Relaxed structures from a DFT study of Ta(cyclo[CCHCHCHCH]) adsorbed on Al-terminated Al3Ta(110)

They can include metastable forms and reference structures, such as a clean host or a free molecule. Learned potentials proposed many of the starting structures, and made any amorphous part.

A slab (Al66C5H4Ta19), relaxed in rev-vdW-DF2 with the first 48 atoms held:
94
Lattice="10.8783 0 0 -2.7196 12.8247 0 0 0 25" pbc="T T F"
Al 1.36 2.138 6
Al 4.079 2.138 6
Al 6.799 2.138 6
Al 9.518 2.138 6
Al -1.36 6.412 6
Al 1.36 6.412 6
Al 4.079 6.412 6
Al 6.799 6.412 6
Al -1.36 10.687 6
Al 1.36 10.687 6
Al 4.079 10.687 6
Al 6.799 10.687 6
Al 0 0 7.36
Ta 2.72 0 7.36
Al 5.439 0 7.36
Ta 8.159 0 7.36
Ta 0 4.275 7.36
Al 2.72 4.275 7.36
Ta 5.439 4.275 7.36
Al 8.159 4.275 7.36
Al 0 8.55 7.36
Ta 2.72 8.55 7.36
Al 5.439 8.55 7.36
Ta 8.159 8.55 7.36
Al 1.36 2.138 8.72
Al 4.079 2.138 8.72
Al 6.799 2.138 8.72
Al 9.518 2.138 8.72
Al -1.36 6.412 8.72
Al 1.36 6.412 8.72
Al 4.079 6.412 8.72
Al 6.799 6.412 8.72
Al -1.36 10.687 8.72
Al 1.36 10.687 8.72
Al 4.079 10.687 8.72
Al 6.799 10.687 8.72
Ta 0 0 10.079
Al 2.72 0 10.079
Ta 5.439 0 10.079
Al 8.159 0 10.079
Al 0 4.275 10.079
Ta 2.72 4.275 10.079
Al 5.439 4.275 10.079
Ta 8.159 4.275 10.079
Ta 0 8.55 10.079
Al 2.72 8.55 10.079
Ta 5.439 8.55 10.079
Al 8.159 8.55 10.079
Al 1.358 2.14 11.41
Al 4.081 2.14 11.41
Al 6.798 2.131 11.437
Al -1.353 6.407 11.41
Al 1.369 6.415 11.413
Al 4.089 6.419 11.419
Al 6.801 6.413 11.417
Al -1.362 10.697 11.407
Al 1.355 10.678 11.396
Al 6.804 10.694 11.412
Al 9.519 2.143 11.479
Al 4.071 10.671 11.46
Ta 5.415 12.793 12.664
Ta 2.719 0.008 12.789
Ta 0.032 4.284 12.776
Ta 5.468 4.259 12.804
Ta 2.717 8.56 12.793
Ta 8.169 8.558 12.797
Al 2.719 12.772 12.938
Al 2.75 4.293 12.989
Al 8.187 4.267 12.976
Al 0.005 8.536 12.983
Al 5.436 8.599 13.05
Al 10.849 0.078 13.061
Al 4.128 2.139 14.047
Al 1.385 6.423 14.049
Al -1.333 10.687 14.046
Al 1.337 10.672 14.024
Al 6.906 2.086 14.146
Al 1.42 2.172 14.067
Al -1.333 6.412 14.054
Al 4.102 6.419 14.061
Al 6.814 6.414 14.055
Al 6.877 10.653 14.111
Al 4.032 10.667 14.318
Al 9.633 2.361 14.364
Ta 8.537 0.065 15.277
C 4.335 11.346 16.183
H 5.617 0.255 16.263
C 3.843 12.643 16.584
H 6.188 10.275 16.927
C 5.589 11.184 16.898
C 7.478 0.431 17.49
C 5.845 12.363 17.669
H 7.366 1.405 17.962
H 6.714 12.543 18.3

A slab (Al66C5H4Ta19, net moment 0.8 μB), relaxed in rev-vdW-DF2 with the first 48 atoms held:
94
Lattice="10.8783 0 0 -2.7196 12.8247 0 0 0 25" pbc="T T F"
Al 1.36 2.138 6
Al 4.079 2.138 6
Al 6.799 2.138 6
Al 9.518 2.138 6
Al -1.36 6.412 6
Al 1.36 6.412 6
Al 4.079 6.412 6
Al 6.799 6.412 6
Al -1.36 10.687 6
Al 1.36 10.687 6
Al 4.079 10.687 6
Al 6.799 10.687 6
Al 0 0 7.36
Ta 2.72 0 7.36
Al 5.439 0 7.36
Ta 8.159 0 7.36
Ta 0 4.275 7.36
Al 2.72 4.275 7.36
Ta 5.439 4.275 7.36
Al 8.159 4.275 7.36
Al 0 8.55 7.36
Ta 2.72 8.55 7.36
Al 5.439 8.55 7.36
Ta 8.159 8.55 7.36
Al 1.36 2.138 8.72
Al 4.079 2.138 8.72
Al 6.799 2.138 8.72
Al 9.518 2.138 8.72
Al -1.36 6.412 8.72
Al 1.36 6.412 8.72
Al 4.079 6.412 8.72
Al 6.799 6.412 8.72
Al -1.36 10.687 8.72
Al 1.36 10.687 8.72
Al 4.079 10.687 8.72
Al 6.799 10.687 8.72
Ta 0 0 10.079
Al 2.72 0 10.079
Ta 5.439 0 10.079
Al 8.159 0 10.079
Al 0 4.275 10.079
Ta 2.72 4.275 10.079
Al 5.439 4.275 10.079
Ta 8.159 4.275 10.079
Ta 0 8.55 10.079
Al 2.72 8.55 10.079
Ta 5.439 8.55 10.079
Al 8.159 8.55 10.079
Al 1.36 2.143 11.442
Al 4.075 2.142 11.433
Al 6.793 2.145 11.414
Al 9.517 2.13 11.401
Al 1.365 6.403 11.414
Al 4.079 6.423 11.418
Al 6.787 6.415 11.41
Al 9.514 6.408 11.409
Al -1.361 10.679 11.363
Al 1.361 10.679 11.443
Al 4.084 10.691 11.416
Al 6.801 10.698 11.507
Ta -0.005 12.817 12.727
Ta 8.121 0.013 12.766
Ta -0.027 4.267 12.791
Ta 5.413 4.28 12.801
Ta 8.151 8.538 12.766
Ta 2.723 8.553 12.81
Al 0.021 8.497 12.946
Al 5.42 -0.001 12.951
Al 10.846 0.011 12.967
Al 2.703 4.259 12.987
Al 8.126 4.291 12.991
Al 5.446 8.613 13.069
Al 9.446 2.142 14.026
Al 6.782 6.424 14.05
Al -1.4 10.455 13.985
Al 4.01 2.07 14.106
Al 6.738 2.128 14.052
Al 1.339 6.399 14.063
Al 4.062 6.419 14.053
Al 9.493 6.415 14.051
Al 4.049 10.735 14.061
Al 1.319 10.761 14.126
Al 1.255 2.278 14.232
Al 6.801 10.838 14.403
Ta -1.131 12.662 15.27
C 7.759 11.531 16.076
H 9.658 0.777 16.341
C 10.445 0.058 16.566
H -1.66 9.899 16.637
C -1.951 10.948 16.708
C 0.662 0.303 17.452
C -1.306 11.919 17.54
H 0.855 1.224 17.997
H -0.425 11.752 18.156

A slab (Al66C5H4Ta19), relaxed in rev-vdW-DF2 with the first 48 atoms held:
94
Lattice="10.8783 0 0 -2.7196 12.8247 0 0 0 25" pbc="T T F"
Al 1.36 2.138 6
Al 4.079 2.138 6
Al 6.799 2.138 6
Al 9.518 2.138 6
Al -1.36 6.412 6
Al 1.36 6.412 6
Al 4.079 6.412 6
Al 6.799 6.412 6
Al -1.36 10.687 6
Al 1.36 10.687 6
Al 4.079 10.687 6
Al 6.799 10.687 6
Al 0 0 7.36
Ta 2.72 0 7.36
Al 5.439 0 7.36
Ta 8.159 0 7.36
Ta 0 4.275 7.36
Al 2.72 4.275 7.36
Ta 5.439 4.275 7.36
Al 8.159 4.275 7.36
Al 0 8.55 7.36
Ta 2.72 8.55 7.36
Al 5.439 8.55 7.36
Ta 8.159 8.55 7.36
Al 1.36 2.138 8.72
Al 4.079 2.138 8.72
Al 6.799 2.138 8.72
Al 9.518 2.138 8.72
Al -1.36 6.412 8.72
Al 1.36 6.412 8.72
Al 4.079 6.412 8.72
Al 6.799 6.412 8.72
Al -1.36 10.687 8.72
Al 1.36 10.687 8.72
Al 4.079 10.687 8.72
Al 6.799 10.687 8.72
Ta 0 0 10.079
Al 2.72 0 10.079
Ta 5.439 0 10.079
Al 8.159 0 10.079
Al 0 4.275 10.079
Ta 2.72 4.275 10.079
Al 5.439 4.275 10.079
Ta 8.159 4.275 10.079
Ta 0 8.55 10.079
Al 2.72 8.55 10.079
Ta 5.439 8.55 10.079
Al 8.159 8.55 10.079
Al 1.353 2.117 11.427
Al 6.801 2.145 11.4
Al 9.519 2.144 11.409
Al -1.356 6.411 11.404
Al 6.803 6.405 11.414
Al -1.36 10.692 11.414
Al 1.356 10.691 11.416
Al 4.074 10.681 11.415
Al 6.797 10.685 11.409
Al 4.093 2.111 11.469
Al 1.357 6.425 11.454
Al 4.086 6.425 11.455
Al 2.747 4.229 12.711
Ta 0.016 4.277 12.813
Ta 5.459 4.266 12.785
Ta 2.713 8.569 12.779
Ta 8.152 8.556 12.789
Ta -0.009 12.818 12.784
Ta 5.436 12.823 12.787
Al -0.002 0.015 13.007
Al 5.431 0.014 13.004
Al 8.168 4.282 13.011
Al 0.002 8.541 13.007
Al 5.423 8.524 13.031
Al 9.507 2.14 14.037
Al 6.819 2.153 14.023
Al 6.789 6.404 14.043
Al 9.498 6.422 14.036
Al -1.36 10.696 14.045
Al 6.794 10.688 14.042
Al 1.379 2.138 14.113
Al 1.353 10.696 14.051
Al 4.075 10.684 14.052
Al 4.019 6.347 14.19
Al 1.37 6.456 14.185
Al 4.086 2.066 14.35
Ta 2.575 4.248 15.305
C 3.941 2.667 16.268
H 5.457 4.33 16.328
C 4.499 3.94 16.665
H 2.003 1.727 16.976
C 2.658 2.596 16.954
C 3.586 4.642 17.496
C 2.441 3.815 17.671
H 3.731 5.628 17.931
H 1.563 4.071 18.262
